Relaxed structures from a DFT study of the Σ17 (223)[1-10] symmetric tilt grain boundary in rock-salt MgO

They can include metastable forms and reference structures, such as a clean host or a free molecule. Learned potentials proposed many of the starting structures, and made any amorphous part.

One form of the boundary (59 Mg and 59 O atoms), relaxed in r2SCAN:
118
Lattice="2.9725 0 0 0 12.256 0 -1.4863 0.3532 31.0513" pbc="T T T"
Mg 0 0 0
O 1.486 6.128 0
O 0 3.616 0.466
Mg 1.486 9.738 0.491
O 1.486 1.074 1.033
Mg 0 7.203 1.051
Mg 1.486 4.68 1.5
O 0 10.812 1.507
Mg 0 2.16 2.06
O 1.486 8.279 2.094
O 0 5.773 2.574
Mg 1.486 11.899 2.561
O 1.486 3.262 2.97
Mg 0 9.405 2.999
O 0 0.668 3.61
Mg 1.486 6.798 3.651
Mg 0 4.294 4.003
O 1.486 10.457 4.023
Mg 1.486 1.721 4.67
O 0 7.85 4.723
O 1.486 5.399 5.202
Mg 0 11.559 5.208
O 0 2.876 5.364
Mg 1.486 9.07 5.405
O 1.486 0.325 6.354
Mg 1.486 3.776 6.381
Mg 0 6.367 6.396
O 0 9.981 6.466
O 0 3.849 7.784
Mg 0 0.235 7.854
O 1.486 6.45 7.896
Mg 1.486 9.9 7.869
Mg 1.486 2.939 8.845
O 0 9 8.884
Mg 0 5.429 9.042
O 1.486 11.524 9.047
O 0 1.721 9.532
Mg 1.486 7.848 9.584
O 1.486 4.325 10.228
Mg 0 10.418 10.245
Mg 1.486 0.666 10.6
O 0 6.792 10.641
Mg 0 3.274 11.251
O 1.486 9.385 11.275
Mg 1.486 5.767 11.69
O 0 11.898 11.673
O 1.486 2.15 12.164
Mg 0 8.286 12.195
O 0 4.678 12.743
Mg 1.486 10.802 12.745
Mg 0 1.07 13.203
O 1.486 7.198 13.222
Mg 1.486 3.606 13.757
O 0 9.737 13.774
Mg 0 6.127 14.249
O 1.486 12.256 14.243
O 0 2.512 14.738
Mg 1.486 8.647 14.756
O 1.486 5.043 15.277
Mg 0 11.172 15.283
Mg 1.486 1.437 15.768
O 0 7.566 15.775
Mg 0 3.962 16.295
O 1.486 10.097 16.313
O 0 0.353 16.809
Mg 1.486 6.483 16.802
O 1.486 2.872 17.277
Mg 0 9.003 17.294
O 0 5.411 17.829
Mg 1.486 11.539 17.848
Mg 0 1.807 18.306
O 1.486 7.931 18.308
Mg 1.486 4.323 18.856
O 0 10.459 18.887
O 1.486 0.711 19.378
Mg 0 6.842 19.362
O 0 3.225 19.776
Mg 1.486 9.335 19.801
O 1.486 5.817 20.41
Mg 0 11.943 20.451
Mg 1.486 2.191 20.806
O 0 8.284 20.823
Mg 0 4.762 21.468
O 1.486 10.888 21.519
O 0 1.085 22.004
Mg 1.486 7.18 22.009
O 1.486 3.609 22.168
Mg 0 9.671 22.206
Mg 0 2.709 23.182
O 0 6.159 23.155
Mg 1.486 12.374 23.197
O 1.486 8.76 23.267
O 1.486 2.629 24.585
Mg 1.486 6.242 24.656
Mg 0 8.834 24.67
O 0 12.284 24.698
Mg 0 3.539 25.646
O 1.486 9.733 25.687
Mg 1.486 1.05 25.843
O 0 7.211 25.85
O 1.486 4.759 26.328
Mg 0 10.888 26.381
O 0 2.153 27.028
Mg 1.486 8.315 27.048
Mg 0 5.811 27.4
O 1.486 11.942 27.441
Mg 1.486 3.204 28.052
O 0 9.347 28.081
Mg 0 0.711 28.49
O 1.486 6.836 28.477
O 0 4.33 28.957
Mg 1.486 10.449 28.991
O 1.486 1.798 29.544
Mg 0 7.929 29.551
Mg 1.486 5.406 30
O 0 11.535 30.018
Mg 0 2.871 30.56
O 1.486 8.993 30.585

One form of the boundary (59 Mg and 59 O atoms), relaxed in r2SCAN:
118
Lattice="2.9725 0 0 0 12.256 0 -1.4863 1.2297 31.0842" pbc="T T T"
O 0.743 4.892 0.196
Mg 2.229 10.976 0.286
O 2.229 2.376 0.668
Mg 0.743 8.444 0.873
Mg 2.229 5.963 1.305
O 0.743 12.059 1.25
Mg 0.743 3.453 1.672
O 2.229 9.511 1.872
Mg 2.229 0.894 2.215
O 0.743 7.032 2.44
O 2.229 4.549 2.76
Mg 0.743 10.6 2.797
O 0.743 1.994 3.126
Mg 2.229 8.09 3.563
O 2.229 11.666 3.752
Mg 0.743 5.613 3.904
Mg 2.229 3.041 4.09
O 0.743 9.184 4.528
Mg 0.743 0.464 4.761
O 0.743 4.112 5.224
O 2.229 6.646 5.171
Mg 2.229 10.353 5.322
O 2.229 1.598 5.493
Mg 0.743 2.56 6.37
Mg 2.229 5.009 6.404
O 0.743 11.353 6.35
Mg 0.743 7.52 6.559
O 2.229 3.018 7.682
O 0.743 5.534 7.752
Mg 2.229 11.48 7.827
O 2.229 8.027 7.992
Mg 0.743 2.087 8.813
Mg 2.229 4.57 8.983
O 0.743 10.717 8.98
Mg 0.743 7.063 9.195
O 2.229 0.918 9.445
Mg 2.229 9.519 9.691
O 0.743 3.517 10.106
O 2.229 6.015 10.372
Mg 0.743 12.048 10.468
O 0.743 8.488 10.786
Mg 2.229 2.433 11.137
Mg 0.743 4.978 11.5
O 2.229 11.053 11.494
Mg 2.229 7.465 11.864
O 0.743 1.335 12.015
Mg 0.743 9.961 12.402
O 2.229 3.883 12.559
O 0.743 6.392 12.964
Mg 2.229 12.479 13.012
O 2.229 8.882 13.431
Mg 0.743 2.793 13.583
Mg 2.229 5.319 14.04
O 0.743 11.418 14.013
O 2.229 1.702 14.544
Mg 0.743 7.819 14.475
Mg 2.229 10.332 14.981
O 0.743 4.238 15.082
Mg 0.743 0.615 15.542
O -0.743 6.743 15.542
O 0.743 9.247 16.003
Mg -0.743 3.154 16.103
O -0.743 11.784 16.54
Mg 0.743 5.666 16.609
Mg -0.743 8.166 17.044
O 0.743 2.068 17.072
Mg 0.743 10.693 17.502
O -0.743 4.603 17.654
Mg -0.743 1.006 18.072
O 0.743 7.094 18.121
O -0.743 9.603 18.525
Mg 0.743 3.525 18.682
O 0.743 12.151 19.069
Mg -0.743 6.021 19.22
O -0.743 2.433 19.591
Mg 0.743 8.508 19.584
Mg -0.743 11.053 19.947
O 0.743 4.998 20.298
Mg 0.743 1.438 20.616
O -0.743 7.471 20.712
O 0.743 9.969 20.978
Mg -0.743 3.967 21.393
O -0.743 12.567 21.64
Mg 0.743 6.423 21.889
O 0.743 2.769 22.104
Mg -0.743 8.916 22.101
Mg 0.743 11.399 22.271
O -0.743 5.459 23.092
Mg -0.743 2.006 23.257
O 0.743 7.952 23.332
O -0.743 10.468 23.402
Mg 0.743 5.966 24.525
O 0.743 2.133 24.734
Mg -0.743 8.477 24.68
Mg 0.743 10.926 24.715
O -0.743 11.888 25.591
Mg -0.743 3.132 25.762
O -0.743 6.84 25.913
O 0.743 9.374 25.86
Mg 0.743 13.022 26.324
O 0.743 4.302 26.557
Mg -0.743 10.444 26.994
Mg 0.743 7.873 27.18
O -0.743 1.82 27.333
Mg -0.743 5.395 27.521
O 0.743 11.492 27.958
Mg 0.743 2.886 28.287
O -0.743 8.937 28.325
O 0.743 6.454 28.644
Mg -0.743 12.592 28.869
O -0.743 3.975 29.212
Mg 0.743 10.033 29.412
O 0.743 1.427 29.834
Mg -0.743 7.523 29.779
Mg 0.743 5.042 30.211
O -0.743 11.11 30.417
Mg -0.743 2.51 30.798
O 0.743 8.594 30.888

One form of the boundary (59 Mg and 59 O atoms), relaxed in r2SCAN:
118
Lattice="2.9725 0 0 0 12.256 0 1.4863 2.5424 31.3967" pbc="T T T"
O 0.743 4.883 0.217
Mg 2.229 10.985 0.263
O 2.229 2.364 0.709
Mg 0.743 8.453 0.828
Mg 2.229 5.953 1.292
O 0.743 12.066 1.259
Mg 0.743 3.446 1.717
O 2.229 9.525 1.835
Mg 2.229 0.898 2.266
O 0.743 7.022 2.38
O 2.229 4.543 2.777
Mg 0.743 10.619 2.774
O 0.743 1.995 3.202
Mg 2.229 8.072 3.458
O 2.229 11.678 3.775
Mg 0.743 5.623 3.889
Mg 2.229 3.055 4.161
O 0.743 9.135 4.433
Mg 0.743 0.447 4.879
O 2.229 6.691 5.082
Mg 2.229 10.272 5.229
O 0.743 4.166 5.259
O 2.229 1.621 5.638
O 0.743 11.155 6.31
Mg 2.229 5.136 6.414
Mg 0.743 7.694 6.355
Mg 0.743 2.648 6.464
O 2.229 3.404 7.716
O 0.743 5.967 7.718
O 2.229 8.55 7.717
Mg 2.229 10.985 7.726
Mg 0.743 2.649 8.968
Mg 2.229 5.14 9.021
Mg 0.743 7.694 9.073
O 0.743 11.15 9.14
O 2.229 1.621 9.793
O 0.743 4.171 10.172
Mg 2.229 10.276 10.229
O 2.229 6.702 10.355
Mg 0.743 12.709 10.565
O 0.743 9.147 11.036
Mg 2.229 3.06 11.267
Mg 0.743 5.633 11.547
O 2.229 11.684 11.673
Mg 2.229 8.082 12.001
O 0.743 1.998 12.223
O 2.229 4.554 12.648
Mg 0.743 10.624 12.681
O 0.743 7.035 13.073
Mg 2.229 13.158 13.171
O 2.229 9.535 13.638
Mg 0.743 3.453 13.698
Mg 2.229 5.967 14.149
O 0.743 12.067 14.185
O 2.229 2.366 14.703
Mg 0.743 8.468 14.651
O 0.743 4.899 15.195
Mg 2.229 10.99 15.19
Mg 0.743 1.271 15.698
O 2.229 7.399 15.698
Mg 2.229 3.808 16.207
O 3.716 9.899 16.202
Mg 3.716 6.33 16.745
O 2.229 12.432 16.694
O 3.716 2.732 17.212
Mg 2.229 8.832 17.248
Mg 3.716 11.346 17.698
O 2.229 5.264 17.759
Mg 2.229 1.64 18.225
O 3.716 7.764 18.323
Mg 3.716 4.174 18.716
O 2.229 10.244 18.749
O 3.716 12.8 19.174
Mg 2.229 6.716 19.396
O 2.229 3.115 19.724
Mg 3.716 9.165 19.85
Mg 2.229 11.738 20.13
O 3.716 5.651 20.361
Mg 3.716 2.089 20.832
O 2.229 8.097 21.042
Mg 2.229 4.523 21.168
O 3.716 10.627 21.225
O 2.229 13.178 21.604
O 3.716 3.648 22.256
Mg 3.716 7.104 22.324
Mg 2.229 9.659 22.376
Mg 3.716 12.149 22.429
Mg 2.229 3.814 23.67
O 2.229 6.249 23.68
O 3.716 8.832 23.679
O 2.229 11.395 23.681
Mg 3.716 12.15 24.932
Mg 3.716 7.104 25.042
Mg 2.229 9.663 24.982
O 3.716 3.643 25.086
O 2.229 13.178 25.759
O 3.716 10.633 26.138
Mg 2.229 4.527 26.168
O 2.229 8.107 26.315
Mg 3.716 14.351 26.518
O 3.716 5.664 26.964
Mg 2.229 11.743 27.236
Mg 3.716 9.175 27.508
O 2.229 3.121 27.621
Mg 2.229 6.727 27.939
O 3.716 12.803 28.195
Mg 3.716 4.18 28.623
O 2.229 10.255 28.62
O 3.716 7.776 29.017
Mg 2.229 13.9 29.13
O 2.229 5.273 29.562
Mg 3.716 11.352 29.679
O 3.716 2.733 30.138
Mg 2.229 8.846 30.105
Mg 3.716 6.346 30.569
O 2.229 12.434 30.688
Mg 2.229 3.813 31.134
O 3.716 9.916 31.18

One form of the boundary (118 Mg and 118 O atoms), relaxed in r2SCAN:
236
Lattice="5.945 0 0 2.9725 12.256 0 -2.9725 1.4657 31.4416" pbc="T T T"
Mg 2.229 4.875 0.229
Mg 5.202 4.876 0.23
O 3.716 10.991 0.259
O 6.688 10.991 0.256
Mg 0.744 2.359 0.728
Mg 3.715 2.359 0.739
O 2.231 8.457 0.81
O 5.201 8.457 0.808
O 3.716 5.954 1.285
O 6.688 5.954 1.286
Mg 5.207 12.067 1.265
Mg 8.169 12.068 1.263
O 2.227 3.439 1.731
O 5.205 3.439 1.731
Mg 3.716 9.54 1.804
Mg 6.687 9.536 1.816
O 0.743 0.893 2.282
O 3.716 0.896 2.291
Mg 2.229 7.02 2.356
Mg 5.202 7.02 2.356
Mg 3.716 4.538 2.784
Mg 6.688 4.52 2.78
O 5.207 10.622 2.789
O 8.17 10.622 2.788
Mg 2.211 2.005 3.251
Mg 5.22 2.005 3.251
O 3.716 8.086 3.4
O 6.688 8.107 3.395
Mg 3.715 11.7 3.767
Mg 6.688 11.683 3.806
O 2.227 5.597 3.863
O 5.204 5.597 3.863
O 0.743 3.062 4.226
O 3.716 3.083 4.191
Mg 2.267 9.158 4.381
Mg 5.164 9.158 4.381
O 2.245 0.476 4.878
O 5.186 0.476 4.878
Mg 6.688 6.626 4.972
Mg 3.716 6.718 5.068
O 3.716 10.312 5.231
Mg 2.217 4.141 5.279
Mg 5.214 4.141 5.279
O 6.688 10.303 5.338
Mg 3.716 1.706 5.63
Mg 0.743 1.539 5.902
O 2.146 7.65 6.08
O 5.286 7.65 6.08
Mg 2.377 11.237 6.309
Mg 5.054 11.237 6.309
O 0.743 5.125 6.463
O 3.716 5.178 6.466
O 2.261 2.645 6.585
O 5.17 2.645 6.585
Mg 6.688 8.937 6.727
Mg 2.229 6.186 7.628
Mg 5.202 6.186 7.628
Mg 0.743 3.514 7.675
Mg 3.716 3.545 7.673
O 3.716 12.432 7.657
O 2.083 10.208 7.914
O 5.349 10.208 7.914
Mg 3.716 9.357 8.796
O 2.234 3.342 9.058
O 5.197 3.342 9.058
O 0.743 5.958 9.147
O 3.716 5.96 9.153
Mg 6.688 9.529 9.185
Mg 2.36 11.841 9.222
Mg 5.072 11.841 9.222
Mg 0.743 2.394 10.04
O 2.237 8.491 9.966
O 5.194 8.491 9.966
Mg 3.716 2.42 10.073
Mg 2.229 4.923 10.262
Mg 5.202 4.923 10.262
O 6.688 11.092 10.33
O 3.716 10.952 10.36
Mg 0.743 7.332 10.745
Mg 3.716 7.351 10.746
O -0.734 1.184 10.771
O 2.221 1.183 10.771
Mg 2.265 9.875 11.45
Mg 5.166 9.875 11.45
O 0.743 3.798 11.456
O 3.716 3.803 11.468
O 2.228 6.295 11.847
O 5.203 6.295 11.847
Mg 3.716 12.411 11.879
Mg 6.688 12.418 11.86
O 6.688 8.858 12.425
Mg 2.225 2.761 12.466
Mg 5.206 2.761 12.466
O 3.716 8.84 12.455
Mg 0.743 5.25 12.896
Mg 3.716 5.254 12.898
O 2.232 11.364 12.911
O 5.199 11.364 12.911
O 0.743 1.627 13.403
O 3.716 1.627 13.398
Mg 2.228 7.75 13.396
Mg 5.204 7.75 13.396
Mg 6.688 10.272 13.94
O 2.228 4.16 13.962
O 5.203 4.16 13.961
Mg 3.715 10.27 13.957
O 0.743 6.679 14.434
O 3.716 6.676 14.437
Mg 2.228 12.803 14.439
Mg 5.203 12.803 14.439
Mg 0.742 3.09 14.971
Mg 3.717 3.09 14.968
O 2.228 9.203 14.958
O 5.204 9.203 14.958
Mg 2.229 5.605 15.47
Mg 5.202 5.603 15.47
O 3.715 11.731 15.47
O 6.688 11.732 15.467
O -0.743 1.99 15.974
O 2.23 1.99 15.972
Mg 0.743 8.118 15.972
Mg 3.716 8.116 15.972
O 0.741 4.519 16.483
O 3.717 4.518 16.483
Mg 2.228 10.632 16.473
Mg 5.203 10.632 16.471
Mg 0.742 0.918 17.002
Mg 3.717 0.919 17.002
O 2.229 7.046 17.005
O 5.202 7.042 17.008
Mg -0.743 3.45 17.501
Mg 2.23 3.452 17.485
O 0.742 9.562 17.481
O 3.717 9.561 17.48
Mg 0.741 5.972 18.046
Mg 3.717 5.971 18.046
O 2.229 12.094 18.044
O 5.202 12.095 18.039
O 0.746 2.357 18.53
O 3.713 2.357 18.531
Mg 2.229 8.468 18.544
Mg 5.202 8.471 18.546
O -0.743 4.864 19.016
O 2.229 4.882 18.986
Mg 0.739 10.961 18.976
Mg 3.72 10.961 18.975
Mg -0.743 1.304 19.582
Mg 2.229 1.31 19.563
O 0.742 7.426 19.595
O 3.717 7.426 19.595
Mg 0.779 3.846 19.992
Mg 3.68 3.846 19.992
O 2.229 9.919 19.974
O 5.202 9.924 19.986
Mg 2.229 6.371 20.695
Mg 5.202 6.39 20.697
O 3.724 12.538 20.67
O 6.679 12.538 20.67
O -0.743 2.629 21.111
O 2.229 2.77 21.082
Mg 0.743 8.799 21.18
Mg 3.716 8.799 21.18
Mg 2.229 11.302 21.368
Mg 5.202 11.328 21.402
O 0.751 5.231 21.476
O 3.708 5.231 21.476
Mg 0.873 1.88 22.219
Mg 3.585 1.88 22.22
Mg -0.743 4.193 22.257
O 2.229 7.761 22.289
O 5.202 7.764 22.295
O 0.748 10.38 22.384
O 3.711 10.38 22.384
Mg 2.229 4.364 22.645
O 0.596 3.514 23.527
O 3.862 3.514 23.527
O 2.229 1.29 23.785
Mg 0.743 7.536 23.813
Mg 3.716 7.536 23.813
Mg 2.229 10.176 23.768
Mg 5.202 10.208 23.767
Mg -0.743 4.785 24.715
O 0.775 11.076 24.857
O 3.684 11.076 24.856
O 2.229 8.544 24.976
O 5.202 8.597 24.978
Mg 0.891 2.485 25.132
Mg 3.568 2.485 25.132
O 0.659 6.071 25.362
O 3.799 6.071 25.362
Mg 5.202 12.182 25.54
Mg 2.229 12.016 25.812
O -0.743 3.418 26.104
O 2.229 3.409 26.211
Mg 0.731 9.58 26.163
Mg 3.728 9.58 26.163
Mg 2.229 7.003 26.373
Mg -0.743 7.095 26.469
O 0.759 13.246 26.564
O 3.7 13.246 26.564
Mg 0.781 4.564 27.06
Mg 3.678 4.564 27.061
O 5.202 10.659 27.216
O 2.229 10.639 27.25
Mg -0.743 2.039 27.636
O 0.741 8.125 27.579
O 3.718 8.125 27.579
Mg 2.23 2.022 27.675
O -0.743 5.615 28.046
O 2.229 5.635 28.041
Mg 0.725 11.716 28.191
Mg 3.734 11.716 28.191
O -2.225 3.1 28.653
O 0.738 3.1 28.653
Mg -0.743 9.202 28.662
Mg 2.229 9.184 28.658
Mg 0.743 6.702 29.086
Mg 3.716 6.702 29.085
O 2.229 12.826 29.151
O 5.202 12.829 29.16
Mg -0.742 4.185 29.626
Mg 2.229 4.182 29.637
O 0.74 10.283 29.711
O 3.718 10.283 29.711
Mg -2.224 1.654 30.178
Mg 0.738 1.655 30.177
O -0.743 7.768 30.156
O 2.229 7.767 30.156
O 0.744 5.265 30.634
O 3.714 5.265 30.632
Mg 2.23 11.363 30.703
Mg 5.201 11.363 30.714
O -0.743 2.731 31.186
O 2.229 2.731 31.183
Mg 0.743 8.846 31.212
Mg 3.716 8.846 31.213
